Relaxed structures from a DFT study of As on Si's site at the 90° Shockley partial in Si (Fd-3m)

They can include metastable forms and reference structures, such as a clean host or a free molecule. Learned potentials proposed many of the starting structures, and made any amorphous part.

The defect in the dipole's cell (AsSi575, net moment 0.9 μB), relaxed in r2SCAN:
576
Lattice="18.8602 -18.9094 0.0129 21.0645 18.9094 -0.0214 0 0 15.3992" pbc="T T T"
Si 19.643 -16.147 0.018
Si 21.831 -15.346 0.019
Si 15.069 -12.995 0.015
Si 21.738 -12.989 0.014
Si 17.292 -12.201 0.017
Si 23.924 -12.159 0.012
Si 10.549 -9.863 0.017
Si 17.259 -9.837 0.013
Si 23.896 -9.818 0.009
Si 19.484 -9.052 0.012
Si 19.514 -6.692 0.012
Si 26.12 -6.697 0.001
Si 8.261 -5.883 0.01
Si 15.067 -5.897 0.006
Si 21.741 -5.9 0.008
Si 28.335 -5.931 0.021
Si 28.367 -3.586 0.031
Si 15.168 -3.533 0.005
Si 21.845 -3.542 0.009
Si 3.681 -2.757 0.02
Si 17.439 -2.757 0.005
Si 24.078 -2.749 0
Si 17.743 -0.41 0.013
Si 1.085 0.399 0.029
Si 19.978 0.398 -0.006
Si 20.268 2.746 0.006
Si 34.013 2.71 0.018
Si 7.342 2.79 0.001
Si 13.75 2.89 0.017
Si 29.326 3.438 0.047
Si 22.515 3.545 0.005
Si 36.226 3.549 0.006
Si 15.96 3.598 0.007
Si 29.362 5.834 0.022
Si 16.02 5.934 0.009
Si 22.624 5.902 0.004
Si 31.607 6.646 -0.001
Si 18.231 6.705 0.003
Si 24.866 6.68 0.007
Si 24.897 9.046 0.003
Si 11.642 9.06 -0.01
Si 18.252 9.051 0.004
Si 13.85 9.817 0.025
Si 20.46 9.844 -0.002
Si 27.131 9.83 0.014
Si 20.427 12.2 -0.005
Si 27.106 12.205 0.001
Si 16.017 12.922 -0.004
Si 22.634 12.993 -0.005
Si 22.538 15.352 -0.008
Si 18.122 16.144 -0.005
Si 30.585 -2.849 0.142
Si 3.35 -0.398 0.081
Si 7.632 0.427 0.072
Si 13.82 12.151 0.051
Si 13.353 0.607 0.263
Si 31.11 -0.607 0.659
Si 11.139 0.614 1.254
Si 33.317 -0.553 1.66
Si 11.721 -3.427 1.806
Si 10.582 2.865 1.759
Si 16.327 -16.14 1.943
Si 18.529 -15.341 1.944
Si 18.423 -12.985 1.939
Si 25.025 -12.957 1.923
Si 13.896 -12.253 1.939
Si 20.631 -12.195 1.937
Si 13.892 -9.861 1.93
Si 20.595 -9.84 1.933
Si 27.186 -9.817 1.907
Si 16.13 -9.062 1.94
Si 29.406 -9.095 1.926
Si 9.431 -9.04 1.943
Si 22.803 -9.04 1.935
Si 29.393 -6.772 1.933
Si 16.165 -6.687 1.941
Si 22.828 -6.69 1.932
Si 9.436 -6.637 1.931
Si 18.409 -5.907 1.937
Si 25.043 -5.906 1.926
Si 11.686 -5.825 1.869
Si 25.129 -3.554 1.927
Si 4.835 -3.535 1.949
Si 18.515 -3.545 1.94
As 33.747 -2.902 1.927
Si 14.057 -2.704 1.909
Si 20.763 -2.749 1.93
Si 21.047 -0.4 1.913
Si 27.6 -0.421 1.884
Si 23.313 0.395 1.863
Si 37.716 0.41 1.916
Si 23.625 2.741 1.919
Si 4.078 2.762 1.934
Si 16.975 2.751 1.937
Si 32.726 3.391 1.931
Si 19.201 3.543 1.933
Si 25.914 3.495 1.915
Si 6.23 3.609 1.905
Si 12.717 3.725 1.922
Si 32.72 5.807 1.921
Si 19.304 5.898 1.929
Si 25.991 5.87 1.921
Si 12.737 6.033 1.931
Si 14.954 6.732 1.935
Si 21.527 6.695 1.928
Si 8.344 6.769 1.862
Si 28.268 9.03 1.938
Si 14.955 9.06 1.946
Si 21.56 9.055 1.927
Si 17.155 9.837 1.929
Si 23.784 9.845 1.926
Si 17.127 12.181 1.928
Si 23.758 12.209 1.924
Si 19.317 12.981 1.923
Si 25.981 13.008 1.927
Si 19.22 15.33 1.915
Si 21.402 16.145 1.916
Si 21.086 18.504 1.926
Si 31.598 -6.028 2.022
Si 27.345 -2.778 1.957
Si 7.059 -2.707 1.956
Si 14.535 -0.378 2.009
Si 4.481 0.415 2.001
Si 16.752 0.397 1.961
Si 30.378 2.654 2.032
Si 28.25 6.632 1.961
Si 31.513 -3.702 2.09
Si 6.794 -0.34 2.107
Si 29.794 0.351 2.326
Si 11.238 -0.345 3.462
Si 34.263 0.336 3.694
Si 9.471 3.682 3.694
Si 26.088 -9.067 3.839
Si 12.775 -9.03 3.847
Si 26.087 -6.739 3.85
Si 12.793 -6.632 3.825
Si 24.066 -2.755 3.848
Si 10.661 -2.65 3.753
Si 24.289 -0.402 3.823
Si 36.574 -0.41 3.785
Si 1.106 0.407 3.847
Si 26.503 0.378 3.777
Si 33.984 2.707 3.825
Si 13.692 2.778 3.828
Si 22.528 3.541 3.845
Si 36.21 3.533 3.837
Si 22.634 5.903 3.848
Si 9.451 6.007 3.764
Si 24.879 6.685 3.844
Si 24.914 9.059 3.846
Si 27.148 12.252 3.847
Si 22.624 12.984 3.846
Si 22.521 15.34 3.842
Si 18.121 16.155 3.832
Si 19.649 -16.143 3.87
Si 21.835 -15.34 3.87
Si 15.062 -13.009 3.859
Si 21.735 -12.989 3.862
Si 17.287 -12.213 3.862
Si 23.927 -12.192 3.857
Si 10.548 -9.869 3.863
Si 17.259 -9.848 3.859
Si 23.888 -9.849 3.855
Si 19.484 -9.06 3.858
Si 19.516 -6.701 3.857
Si 28.304 -6.038 3.856
Si 15.052 -5.871 3.864
Si 21.739 -5.903 3.856
Si 8.323 -5.804 3.864
Si 28.328 -3.73 3.855
Si 34.845 -3.635 3.936
Si 15.127 -3.496 3.87
Si 21.841 -3.549 3.852
Si 8.312 -3.39 3.854
Si 3.656 -2.766 3.865
Si 17.418 -2.745 3.866
Si 3.337 -0.405 3.871
Si 17.728 -0.398 3.922
Si 13.436 0.421 3.9
Si 19.996 0.395 3.872
Si 20.28 2.745 3.855
Si 26.985 2.703 3.876
Si 7.297 2.892 3.857
Si 15.909 3.548 3.857
Si 29.357 5.826 3.916
Si 15.998 5.9 3.859
Si 31.607 6.637 3.855
Si 18.213 6.683 3.853
Si 11.644 6.769 3.852
Si 18.242 9.034 3.852
Si 11.636 9.09 3.86
Si 13.856 9.806 3.879
Si 20.45 9.834 3.852
Si 27.152 9.86 3.855
Si 13.835 12.13 3.919
Si 20.418 12.19 3.85
Si 16.016 12.932 3.858
Si 30.462 -2.853 4.043
Si 29.318 3.428 3.981
Si 7.705 0.602 4.123
Si 29.898 -0.603 4.534
Si 9.91 0.605 5.123
Si 27.684 -0.608 5.524
Si 10.448 2.849 5.627
Si 11.712 -3.436 5.739
Si 33.406 -0.423 5.722
Si 37.699 0.4 5.71
Si 8.357 6.747 5.714
Si 21.104 18.511 5.743
Si 16.3 -16.151 5.788
Si 18.509 -15.354 5.793
Si 18.413 -12.995 5.79
Si 25.023 -12.944 5.796
Si 13.939 -12.206 5.784
Si 20.622 -12.206 5.789
Si 20.585 -9.85 5.786
Si 13.913 -9.83 5.771
Si 27.191 -9.829 5.76
Si 22.793 -9.057 5.78
Si 29.397 -9.068 5.795
Si 9.43 -9.047 5.79
Si 16.147 -9.048 5.782
Si 16.177 -6.682 5.778
Si 22.811 -6.711 5.781
Si 29.389 -6.745 5.804
Si 9.435 -6.647 5.786
Si 18.42 -5.906 5.781
Si 25.022 -5.94 5.776
Si 11.681 -5.833 5.763
Si 4.819 -3.552 5.78
Si 25.085 -3.604 5.775
Si 18.528 -3.549 5.779
Si 27.297 -2.892 5.765
Si 20.775 -2.75 5.779
Si 33.686 -2.784 5.798
Si 7.028 -2.71 5.771
Si 14.018 -2.698 5.818
Si 21.065 -0.403 5.791
Si 4.32 0.408 5.822
Si 16.594 0.404 5.845
Si 23.299 0.407 5.772
Si 16.963 2.745 5.785
Si 4.081 2.773 5.783
Si 23.605 2.753 5.78
Si 19.197 3.536 5.777
Si 25.874 3.532 5.78
Si 32.855 3.507 5.787
Si 6.238 3.63 5.8
Si 12.663 3.579 5.754
Si 12.705 5.925 5.762
Si 19.302 5.895 5.777
Si 25.976 5.896 5.78
Si 32.784 5.882 5.774
Si 14.919 6.689 5.784
Si 21.528 6.687 5.774
Si 28.229 6.667 5.81
Si 14.938 9.029 5.801
Si 21.56 9.046 5.774
Si 28.261 9.051 5.787
Si 17.145 9.811 5.776
Si 23.784 9.833 5.772
Si 17.123 12.155 5.779
Si 23.753 12.197 5.769
Si 19.308 12.984 5.771
Si 25.974 12.993 5.77
Si 19.213 15.341 5.77
Si 21.402 16.148 5.765
Si 31.595 -6.008 5.85
Si 31.57 -3.687 5.907
Si 6.528 -0.375 5.883
Si 14.272 -0.338 5.946
Si 30.63 2.685 5.89
Si 31.222 0.378 6.18
Si 9.816 -0.374 7.31
Si 26.768 0.338 7.541
Si 10.41 -2.683 7.596
Si 24.448 -0.409 7.639
Si 34.518 0.377 7.606
Si 9.467 3.673 7.587
Si 9.442 5.996 7.641
Si 19.642 -16.148 7.719
Si 21.83 -15.346 7.719
Si 15.071 -12.993 7.715
Si 21.738 -12.989 7.714
Si 17.292 -12.2 7.717
Si 23.923 -12.16 7.712
Si 10.55 -9.864 7.716
Si 17.26 -9.835 7.713
Si 23.896 -9.818 7.708
Si 12.784 -9.052 7.698
Si 19.485 -9.051 7.711
Si 26.103 -9.037 7.686
Si 12.814 -6.668 7.675
Si 19.515 -6.691 7.711
Si 26.121 -6.697 7.701
Si 8.261 -5.884 7.71
Si 15.068 -5.897 7.705
Si 21.741 -5.9 7.708
Si 28.333 -5.93 7.724
Si 28.376 -3.585 7.73
Si 34.812 -3.638 7.687
Si 8.187 -3.51 7.698
Si 15.168 -3.533 7.705
Si 21.847 -3.542 7.707
Si 3.679 -2.757 7.719
Si 17.439 -2.757 7.705
Si 24.082 -2.749 7.698
Si 17.744 -0.41 7.713
Si 36.725 -0.409 7.665
Si 1.083 0.399 7.73
Si 19.979 0.399 7.694
Si 20.268 2.746 7.706
Si 27.024 2.697 7.666
Si 34.015 2.711 7.715
Si 7.341 2.79 7.701
Si 13.749 2.89 7.716
Si 29.329 3.437 7.748
Si 22.515 3.545 7.705
Si 15.96 3.598 7.706
Si 36.225 3.553 7.706
Si 29.363 5.833 7.722
Si 16.02 5.934 7.709
Si 22.624 5.902 7.704
Si 31.608 6.645 7.699
Si 11.647 6.736 7.683
Si 18.23 6.706 7.702
Si 24.866 6.68 7.707
Si 24.897 9.046 7.703
Si 11.642 9.059 7.691
Si 18.251 9.054 7.705
Si 13.848 9.819 7.726
Si 20.458 9.846 7.698
Si 27.131 9.829 7.714
Si 20.424 12.202 7.697
Si 27.105 12.204 7.701
Si 16.017 12.937 7.691
Si 22.632 12.994 7.695
Si 22.534 15.352 7.692
Si 18.104 16.137 7.691
Si 3.349 -0.398 7.78
Si 7.631 0.427 7.772
Si 13.824 12.152 7.761
Si 30.589 -2.85 7.862
Si 13.353 0.607 7.962
Si 31.13 -0.606 8.364
Si 11.139 0.613 8.954
Si 33.335 -0.602 9.361
Si 11.721 -3.427 9.505
Si 10.582 2.865 9.459
Si 16.325 -16.143 9.642
Si 18.526 -15.342 9.644
Si 18.423 -12.986 9.639
Si 25.024 -12.959 9.623
Si 13.896 -12.252 9.638
Si 20.63 -12.196 9.637
Si 13.892 -9.86 9.63
Si 20.595 -9.84 9.633
Si 27.184 -9.82 9.607
Si 16.131 -9.061 9.639
Si 29.402 -9.098 9.626
Si 9.431 -9.042 9.643
Si 22.803 -9.04 9.634
Si 29.395 -6.778 9.633
Si 16.165 -6.686 9.641
Si 22.828 -6.69 9.632
Si 9.436 -6.638 9.63
Si 18.41 -5.906 9.637
Si 25.043 -5.906 9.626
Si 11.686 -5.825 9.569
Si 25.131 -3.555 9.627
Si 4.833 -3.535 9.648
Si 18.517 -3.545 9.639
Si 33.741 -2.892 9.627
Si 14.057 -2.704 9.608
Si 20.765 -2.75 9.629
Si 21.047 -0.4 9.612
Si 27.604 -0.424 9.585
Si 23.314 0.394 9.563
Si 37.711 0.406 9.615
Si 23.625 2.741 9.618
Si 4.076 2.761 9.634
Si 16.975 2.751 9.637
Si 32.729 3.39 9.63
Si 19.2 3.544 9.633
Si 25.915 3.494 9.615
Si 6.228 3.608 9.605
Si 12.717 3.725 9.621
Si 32.721 5.805 9.621
Si 19.303 5.9 9.629
Si 25.991 5.869 9.621
Si 12.737 6.033 9.63
Si 14.953 6.733 9.634
Si 21.526 6.696 9.628
Si 8.342 6.767 9.562
Si 28.269 9.029 9.638
Si 14.955 9.06 9.646
Si 21.559 9.055 9.627
Si 17.154 9.843 9.629
Si 23.783 9.846 9.626
Si 17.119 12.186 9.628
Si 23.757 12.21 9.623
Si 19.31 12.987 9.623
Si 25.98 13.008 9.626
Si 19.212 15.337 9.615
Si 21.397 16.144 9.616
Si 21.082 18.503 9.626
Si 31.588 -6.013 9.721
Si 27.348 -2.781 9.656
Si 7.057 -2.707 9.656
Si 14.535 -0.378 9.708
Si 4.479 0.414 9.7
Si 16.752 0.398 9.661
Si 30.382 2.651 9.732
Si 28.25 6.631 9.661
Si 31.57 -3.689 9.79
Si 6.792 -0.34 9.807
Si 29.8 0.346 10.022
Si 11.238 -0.345 11.162
Si 34.253 0.342 11.373
Si 9.471 3.682 11.394
Si 26.087 -9.068 11.539
Si 12.775 -9.03 11.547
Si 26.086 -6.74 11.55
Si 12.793 -6.632 11.524
Si 24.067 -2.755 11.548
Si 10.661 -2.651 11.453
Si 24.289 -0.403 11.524
Si 36.564 -0.414 11.484
Si 1.104 0.406 11.546
Si 26.504 0.377 11.476
Si 33.985 2.708 11.527
Si 13.692 2.778 11.527
Si 22.528 3.541 11.544
Si 36.21 3.535 11.536
Si 22.634 5.903 11.547
Si 9.45 6.006 11.463
Si 24.878 6.685 11.543
Si 24.913 9.059 11.545
Si 20.415 12.192 11.547
Si 27.148 12.252 11.546
Si 22.621 12.984 11.546
Si 22.518 15.34 11.541
Si 18.107 16.149 11.536
Si 19.648 -16.144 11.569
Si 21.834 -15.341 11.57
Si 15.064 -13.008 11.558
Si 21.734 -12.99 11.562
Si 17.288 -12.212 11.561
Si 23.926 -12.193 11.557
Si 10.549 -9.87 11.563
Si 17.26 -9.848 11.559
Si 23.887 -9.85 11.555
Si 19.485 -9.059 11.558
Si 19.516 -6.7 11.557
Si 28.301 -6.039 11.552
Si 15.052 -5.871 11.564
Si 21.74 -5.903 11.555
Si 8.323 -5.805 11.564
Si 28.323 -3.731 11.561
Si 34.819 -3.615 11.575
Si 15.128 -3.496 11.569
Si 21.842 -3.549 11.552
Si 8.312 -3.39 11.553
Si 3.655 -2.766 11.565
Si 17.419 -2.745 11.565
Si 3.335 -0.406 11.571
Si 17.728 -0.398 11.621
Si 13.436 0.421 11.6
Si 19.996 0.395 11.571
Si 20.28 2.745 11.554
Si 26.985 2.702 11.576
Si 7.297 2.892 11.556
Si 15.909 3.548 11.557
Si 29.358 5.824 11.616
Si 15.998 5.901 11.559
Si 31.607 6.636 11.555
Si 18.212 6.685 11.553
Si 11.644 6.769 11.551
Si 18.24 9.037 11.551
Si 11.637 9.089 11.558
Si 13.855 9.81 11.577
Si 20.448 9.836 11.552
Si 27.152 9.86 11.555
Si 13.839 12.133 11.607
Si 16.016 12.952 11.56
Si 30.456 -2.865 11.721
Si 29.319 3.426 11.679
Si 7.705 0.602 11.823
Si 29.9 -0.615 12.229
Si 9.91 0.605 12.823
Si 27.687 -0.607 13.223
Si 10.448 2.85 13.327
Si 11.712 -3.436 13.438
Si 33.409 -0.423 13.408
Si 37.698 0.399 13.401
Si 8.357 6.747 13.414
Si 21.103 18.511 13.443
Si 16.3 -16.152 13.486
Si 18.509 -15.354 13.492
Si 18.413 -12.995 13.489
Si 25.023 -12.944 13.496
Si 13.938 -12.207 13.483
Si 20.622 -12.206 13.488
Si 20.585 -9.85 13.486
Si 13.913 -9.831 13.471
Si 27.191 -9.829 13.459
Si 22.793 -9.057 13.48
Si 29.397 -9.068 13.493
Si 9.43 -9.047 13.489
Si 16.147 -9.049 13.482
Si 16.177 -6.683 13.478
Si 22.811 -6.711 13.482
Si 29.389 -6.745 13.5
Si 9.435 -6.646 13.485
Si 31.595 -6.008 13.538
Si 18.42 -5.907 13.481
Si 25.022 -5.939 13.475
Si 11.681 -5.833 13.463
Si 4.819 -3.552 13.48
Si 25.081 -3.604 13.478
Si 18.528 -3.55 13.479
Si 27.291 -2.89 13.464
Si 20.775 -2.75 13.478
Si 33.686 -2.785 13.471
Si 7.029 -2.71 13.47
Si 14.019 -2.698 13.518
Si 21.064 -0.403 13.49
Si 4.32 0.408 13.521
Si 16.594 0.404 13.545
Si 23.298 0.407 13.471
Si 16.963 2.745 13.484
Si 4.081 2.773 13.482
Si 23.604 2.753 13.479
Si 19.197 3.536 13.476
Si 25.873 3.532 13.479
Si 32.854 3.507 13.485
Si 6.238 3.63 13.5
Si 12.663 3.579 13.454
Si 12.705 5.925 13.461
Si 19.302 5.895 13.476
Si 25.976 5.896 13.479
Si 32.783 5.882 13.476
Si 14.919 6.689 13.484
Si 21.528 6.686 13.473
Si 28.229 6.667 13.509
Si 14.938 9.03 13.498
Si 21.56 9.046 13.472
Si 28.26 9.051 13.487
Si 17.145 9.813 13.478
Si 23.784 9.833 13.472
Si 17.123 12.157 13.469
Si 23.753 12.198 13.467
Si 19.308 12.985 13.472
Si 25.974 12.993 13.47
Si 19.216 15.341 13.46
Si 21.404 16.149 13.468
Si 31.57 -3.686 13.59
Si 6.529 -0.375 13.583
Si 14.272 -0.338 13.646
Si 30.629 2.684 13.59
Si 31.225 0.375 13.87
Si 9.816 -0.374 15.009
Si 26.766 0.338 15.237
Si 34.841 -3.652 15.328
Si 10.41 -2.682 15.296
Si 24.446 -0.408 15.339
Si 34.524 0.372 15.29
Si 9.468 3.674 15.287
Si 9.443 5.998 15.34
Si 12.783 -9.052 15.397
Si 26.104 -9.037 15.385
Si 12.814 -6.668 15.375
Si 8.187 -3.51 15.398
Si 36.733 -0.405 15.365
Si 27.022 2.698 15.366
Si 11.648 6.737 15.382
